Relaxed surfaces of KRh2O4 (Pmmn)

Miller indices refer to the conventional cell with roughly a = 6.1 Å, b = 12.6 Å, c = 5.3 Å. A slab's termination, or an adsorbate's site, needn't be the most stable one. Unless it was free, the lattice is the bulk crystal's, which may come from another functional.

A (010) slab with O added as an adsorbate (K8O33Rh16), relaxed in RPBE with the first 38 atoms held:
57
Lattice="6.259 0 0 0 10.8389 0 0 0 28.3442" pbc="T T F"
K 4.694 3.659 6.91
K 1.565 9.11 6.903
O 3.132 4.584 8.738
O 6.256 4.584 8.738
O 1.565 7.291 8.721
O 3.14 10.004 8.736
O 6.248 10.004 8.736
O 1.565 1.88 8.759
O 4.694 1.861 8.755
O 4.694 7.287 8.8
Rh 1.565 0.078 9.706
Rh 4.694 0.062 9.723
Rh 0.008 2.771 9.731
Rh 3.122 2.771 9.731
Rh 1.565 5.49 9.692
Rh 4.694 5.487 9.742
Rh 0.001 8.191 9.731
Rh 3.128 8.191 9.731
O 3.132 0.96 10.722
O 6.257 0.96 10.722
O 1.565 3.695 10.679
O 4.694 3.676 10.688
O 0.015 6.38 10.723
O 3.115 6.38 10.723
O 1.565 9.108 10.675
O 4.694 9.104 10.692
K 4.694 2.053 12.923
K 1.565 5.237 12.92
K 4.694 7.473 12.921
K 1.565 10.657 12.924
O 0.015 0.961 15.121
O 3.115 0.961 15.121
O 3.132 6.38 15.122
O 6.257 6.38 15.122
O 1.565 3.688 15.169
O 4.694 3.685 15.152
O 1.565 9.115 15.165
O 4.694 9.095 15.156
Rh 4.694 0.085 16.095
Rh 3.134 2.761 16.104
Rh 6.254 2.761 16.104
Rh 4.694 5.484 16.126
Rh 0.009 8.235 16.131
Rh 3.12 8.235 16.131
Rh 1.565 0.09 16.152
Rh 1.565 5.43 16.196
O 1.565 1.883 17.122
O 4.694 1.869 17.058
O 3.16 4.523 17.1
O 6.229 4.523 17.1
O 4.694 7.311 17.092
O 3.154 10.046 17.097
O 6.235 10.046 17.097
O 1.565 7.848 17.465
O 1.565 6.511 17.923
K 1.565 3.772 18.992
K 4.694 9.055 18.965
